Relaxed surfaces of Ag5SbS4 (Cc)

Miller indices refer to the conventional cell with roughly a = 7.8 Å, b = 12.3 Å, c = 8.6 Å, beta = 91.0°. A slab's termination, or an adsorbate's site, needn't be the most stable one. Unless it was free, the lattice is the bulk crystal's, which may come from another functional.

A (100) slab (30 Ag, 24 S and 6 Sb atoms), relaxed in r2SCAN+rVV10 with the first 24 atoms held:
60
Lattice="8.5727 0 0 0 12.3324 0 0 0 25.7882" pbc="T T F"
S 0.923 3.222 10.806
S 5.209 9.11 10.806
S 5.085 2.819 11.091
S 0.799 9.514 11.091
Ag 5.81 5.205 11.499
Ag 1.524 7.127 11.499
Ag 7.196 1.62 11.67
Ag 2.91 10.713 11.67
Ag 8.435 4.372 12.75
Ag 4.149 7.96 12.75
Sb 3.609 2.1 12.928
Sb 7.895 10.233 12.928
S 0.241 0.194 13.003
S 2.962 5.791 13.04
S 7.248 6.541 13.04
S 4.528 12.139 13.003
Ag 5.376 5.578 14.435
Ag 1.09 6.755 14.435
Ag 7.116 1.441 14.511
Ag 2.83 10.891 14.511
S 5.071 2.944 14.697
S 0.785 9.388 14.697
S 0.661 3.348 14.982
S 4.948 8.985 14.982
S 1.103 3.456 7.046
S 5.389 8.877 7.046
Ag 1.842 1.372 7.921
Ag 2.954 4.68 7.936
Ag 7.24 7.653 7.936
Ag 6.128 10.961 7.921
S 6.936 0.644 8.916
Sb 8.147 4.044 8.874
Sb 3.86 8.288 8.874
S 2.649 11.688 8.916
S 4.655 5.946 9.055
S 0.369 6.386 9.055
Ag 4.342 1.113 9.338
Ag 0.056 11.22 9.338
Ag 3.005 4.747 10.705
Ag 7.291 7.585 10.705
Ag 1.614 0.784 10.764
Ag 5.901 11.549 10.764
Ag 1.422 0.944 15.252
Ag 5.709 11.388 15.252
Ag 2.831 4.556 15.355
Ag 7.117 7.776 15.355
Ag 4.178 1.261 16.339
Ag 8.464 11.071 16.339
S 4.417 5.909 16.941
S 0.131 6.423 16.941
S 6.856 0.492 17.036
Sb 7.89 4.085 16.968
Sb 3.604 8.247 16.968
S 2.57 11.841 17.036
Ag 1.736 1.523 18.009
Ag 6.023 10.809 18.009
Ag 2.663 4.735 18.088
Ag 6.949 7.597 18.088
S 0.768 3.508 18.868
S 5.055 8.825 18.868

A (010) slab (20 Ag, 16 S and 4 Sb atoms), relaxed in r2SCAN+rVV10:
40
Lattice="7.7867 0 0 -0.303 8.5673 0 0 0 26.4545" pbc="T T F"
S 1.711 0.94 7.117
S 5.833 0.953 7.266
Sb 7.391 8.146 7.947
Ag 3.671 0.169 8.414
Ag 1.506 2.895 8.627
Ag 6.46 2.898 8.555
Ag 2.192 5.582 9.674
Ag 5.242 5.566 9.746
S 3.842 3.225 9.808
S -0.15 4.66 9.795
S 0.021 0.402 10.345
S 3.689 7.383 10.464
Ag 5.293 1.29 10.692
Ag 2.363 1.547 11.011
Ag 1.239 7.371 11.679
Ag 6.18 7.359 11.788
Ag 3.554 4.174 12.102
Sb 7.604 3.754 12.168
S 5.766 5.177 12.954
S 1.509 5.26 13.072
S 5.554 0.977 13.383
S 2.024 0.893 13.5
Sb 3.559 8.038 14.286
Ag 7.296 8.458 14.352
Ag 2.438 3.076 14.667
Ag 5.284 3.087 14.775
Ag 6.104 5.83 15.443
Ag 1.248 5.574 15.763
S -0.053 3.099 15.99
S 3.762 4.685 16.109
S -0.203 7.509 16.647
S 3.895 0.376 16.66
Ag 1.5 1.282 16.708
Ag 6.237 1.298 16.781
Ag 5.248 7.178 17.828
Ag 2.416 7.182 17.9
Ag 7.412 4.452 18.041
Sb 3.65 3.862 18.507
S 1.788 5.237 19.189
S 5.452 5.224 19.337

A (110) slab (20 Ag, 16 S and 4 Sb atoms), relaxed in r2SCAN+rVV10 with the first 16 atoms held:
40
Lattice="7.2925 0 0 -0.1618 8.5712 0 0 0 29.2184" pbc="T T F"
Ag 7.198 3.104 11.756
Sb 3.346 3.81 12.307
Ag -0.085 5.947 12.756
Ag 4.68 7.343 13.294
Ag 1.4 0.027 13.369
Ag 5.664 1.631 13.781
S 3.548 5.277 14.254
S 0.296 3.106 14.372
S 3.441 0.864 14.71
S 6.874 7.379 14.772
Ag 5.577 4.255 15.284
Ag 1.175 5.537 15.437
Ag 2.697 2.961 15.84
Ag 0.26 1.233 16.065
Sb 3.68 7.966 16.648
Ag -0.123 7.195 17.569
S 3.35 2.874 7.505
Ag 1.162 1.998 7.694
S 6.334 1.042 8.054
Ag 2.35 4.257 9.107
Ag 5.567 3.079 9.297
Ag 3.272 1.439 9.565
Sb 6.709 8.169 9.9
S 1.201 1.008 11.108
S 1.757 5.348 11.126
Ag 2.928 7.459 11.107
S 5.328 4.727 11.156
S 4.991 0.42 11.307
S 5.503 0.947 17.683
S 2.3 4.518 17.765
S 6.056 4.982 17.802
S 1.936 0.279 17.938
Ag 4.263 2.989 18.095
Sb 0.396 3.645 19.095
Ag 4.044 5.601 19.394
Ag 4.936 8.405 19.73
Ag 1.709 7.161 19.802
S 0.904 5.084 20.962
Ag 6.135 6.18 21.24
S 3.959 7.098 21.417
